Relaxed crystal structures

Li2RhPb (F-43m), relaxed in r2SCAN:
{"group": "F-43m", "cell": {"a": 6.368}, "sites": [["Li", "4a", 0, 0, 0], ["Li", "4c", 0.25, 0.25, 0.25], ["Rh", "4b", 0.5, 0.5, 0.5], ["Pb", "4d", 0.75, 0.75, 0.75]]}

Li2IrPb (F-43m), relaxed in r2SCAN:
{"group": "F-43m", "cell": {"a": 6.374}, "sites": [["Li", "4a", 0, 0, 0], ["Li", "4c", 0.25, 0.25, 0.25], ["Ir", "4b", 0.5, 0.5, 0.5], ["Pb", "4d", 0.75, 0.75, 0.75]]}

Li2ScPb (Fm-3m), relaxed in r2SCAN:
{"group": "Fm-3m", "cell": {"a": 6.668}, "sites": [["Li", "8c", 0.25, 0.25, 0.25], ["Sc", "4b", 0.5, 0.5, 0.5], ["Pb", "4a", 0, 0, 0]]}

Li2PdPb (Fm-3m), relaxed in r2SCAN:
{"group": "Fm-3m", "cell": {"a": 6.367}, "sites": [["Li", "8c", 0.25, 0.25, 0.25], ["Pd", "4b", 0.5, 0.5, 0.5], ["Pb", "4a", 0, 0, 0]]}

Li2PtPb (F-43m), relaxed in r2SCAN:
{"group": "F-43m", "cell": {"a": 6.457}, "sites": [["Li", "4a", 0, 0, 0], ["Li", "4c", 0.25, 0.25, 0.25], ["Pt", "4b", 0.5, 0.5, 0.5], ["Pb", "4d", 0.75, 0.75, 0.75]]}

Li2PtPb (Fm-3m), relaxed in r2SCAN:
{"group": "Fm-3m", "cell": {"a": 6.331}, "sites": [["Li", "8c", 0.25, 0.25, 0.25], ["Pt", "4b", 0.5, 0.5, 0.5], ["Pb", "4a", 0, 0, 0]]}

Li2PtPb (R3m), relaxed in r2SCAN:
{"group": "R3m", "cell": {"a": 4.541, "c": 22.138}, "sites": [["Pb", "3a", 0, 0, 0], ["Li", "3a", 0, 0, 0.1228], ["Pt", "3a", 0, 0, 0.2425], ["Pt", "3a", 0, 0, 0.3782], ["Pb", "3a", 0, 0, 0.5043], ["Li", "3a", 0, 0, 0.624], ["Li", "3a", 0, 0, 0.7443], ["Li", "3a", 0, 0, 0.8806]]}

Li2RhPb (R-3m), relaxed in r2SCAN:
{"group": "R-3m", "cell": {"a": 4.548, "c": 22.15}, "sites": [["Li", "3a", 0, 0, 0], ["Li", "6c", 0, 0, 0.1175], ["Pb", "6c", 0, 0, 0.2549], ["Rh", "6c", 0, 0, 0.3777], ["Li", "3b", 0, 0, 0.5]]}

Li2RhPb (P4/nmm), relaxed in r2SCAN:
{"group": "P4/nmm", "origin": 2, "cell": {"a": 4.469, "c": 6.664}, "sites": [["Rh", "2a", 0.75, 0.25, 0], ["Li", "2b", 0.75, 0.25, 0.5], ["Pb", "2c", 0.25, 0.25, 0.2396], ["Li", "2c", 0.25, 0.25, 0.7874]]}
